Relaxed structures: Fm-3m Na2Te(111) on Pnma SrCaSi(100)

2 cells of Na2Te(111) on 1 of SrCaSi(100), with [10-1] along [010]; the film is strained by +2.9% and −3.9% in the plane and +0.5% along its normal. The learned potential PET-MAD placed the film on the substrate, for up to three pairs of terminations. DFT then relaxed up to 6 Å on each side of the interface, with the rest of the substrate held and the rest of the film rigid, and the same atoms of each slab alone.

The interface (12 Ca, 20 Na, 12 Si, 12 Sr and 10 Te atoms), relaxed in r2SCAN+rVV10:
66
Lattice="4.911 0 0 0 9.1053 0 0 0 57.6" pbc="T T F"
Sr 1.228 7.402 7.029
Ca 1.222 3.647 7.661
Si 3.684 5.574 8.273
Si 1.226 0.948 8.85
Ca 3.684 8.548 9.425
Sr 3.685 2.92 10.383
Sr 1.229 6.197 10.756
Ca 1.227 0.663 11.836
Si 3.683 8.139 12.471
Si 1.228 3.587 12.744
Ca 3.683 5.227 13.432
Sr 3.683 1.633 14.451
Sr 1.228 7.472 14.797
Ca 1.228 3.878 15.816
Si 3.683 5.519 16.504
Si 1.228 0.966 16.777
Ca 3.683 8.431 17.465
Sr 3.683 2.92 18.484
Sr 1.228 6.186 18.83
Ca 1.228 0.674 19.849
Si 3.683 8.139 20.537
Si 1.228 3.587 20.81
Ca 3.683 5.227 21.498
Sr 3.683 1.633 22.517
Sr 1.228 7.472 22.863
Ca 1.228 3.878 23.882
Si 3.683 5.519 24.57
Si 1.228 0.966 24.843
Ca 3.682 8.425 25.514
Sr 3.681 2.943 26.576
Sr 1.225 6.182 26.933
Ca 1.225 0.666 27.863
Si 3.681 8.165 28.565
Si 1.224 3.576 28.914
Ca 3.679 5.322 29.638
Sr 3.678 1.613 30.499
Na 1.229 7.727 30.601
Na 1.219 4.006 31.909
Te 1.218 1.022 32.863
Te 3.671 5.545 32.853
Na 1.213 7.202 33.965
Na 3.671 2.563 34.07
Na 1.211 0.976 36.035
Na 3.666 5.547 36.016
Te 3.666 2.549 37.123
Te 1.211 7.102 37.123
Na 1.212 4.103 38.182
Na 3.667 8.656 38.182
Na 3.667 2.515 40.255
Na 1.212 7.067 40.255
Te 1.211 4.067 41.316
Te 3.666 8.619 41.316
Na 1.212 1.068 42.374
Na 3.667 5.621 42.374
Na 1.212 4.032 44.448
Na 3.667 8.585 44.448
Te 1.211 1.032 45.509
Te 3.666 5.584 45.509
Na 3.664 2.592 46.571
Na 1.209 7.145 46.571
Na 1.222 1.016 48.621
Na 3.677 5.568 48.621
Te 3.674 2.56 49.739
Te 1.218 7.113 49.739
Na 1.217 4.12 50.629
Na 3.673 8.672 50.629

The strained slab of Fm-3m Na2Te(111) alone (20 Na and 10 Te atoms), relaxed in r2SCAN+rVV10:
30
Lattice="4.911 0 0 0 9.1053 0 0 0 32" pbc="T T F"
Na 1.195 4.02 6.692
Na 3.65 8.569 6.699
Te 1.197 1.023 7.576
Te 3.649 5.575 7.577
Na 3.652 2.571 8.692
Na 1.194 7.118 8.691
Na 1.202 0.987 10.727
Na 3.657 5.536 10.737
Te 3.656 2.551 11.802
Te 1.201 7.104 11.802
Na 1.202 4.105 12.861
Na 3.658 8.658 12.861
Na 3.658 2.517 14.935
Na 1.202 7.07 14.935
Te 1.201 4.069 15.995
Te 3.656 8.621 15.995
Na 1.202 1.07 17.053
Na 3.658 5.623 17.053
Na 1.202 4.035 19.127
Na 3.658 8.587 19.127
Te 1.201 1.034 20.188
Te 3.656 5.586 20.188
Na 3.654 2.595 21.25
Na 1.199 7.147 21.25
Na 1.212 1.018 23.3
Na 3.667 5.571 23.3
Te 3.664 2.562 24.418
Te 1.208 7.115 24.418
Na 1.208 4.122 25.308
Na 3.663 8.675 25.308
